Relaxed surfaces of BaCaNi (P21/m)

Miller indices refer to the conventional cell with roughly a = 6.0 Å, b = 4.3 Å, c = 8.4 Å, beta = 99.8°. A slab's termination, or an adsorbate's site, needn't be the most stable one. Unless it was free, the lattice is the bulk crystal's, which may come from another functional.

A (001) slab (2 Ba, 2 Ca and 2 Ni atoms), relaxed in RPBE:
6
Lattice="4.1566 0 0 0 6.0738 0 0 0 21.1069" pbc="T T F"
Ba 3.117 5.313 7.892
Ca 1.039 2.196 9.416
Ni 1.039 5.452 10.284
Ni 3.117 0.622 10.823
Ca 3.117 3.878 11.691
Ba 1.039 0.761 13.215
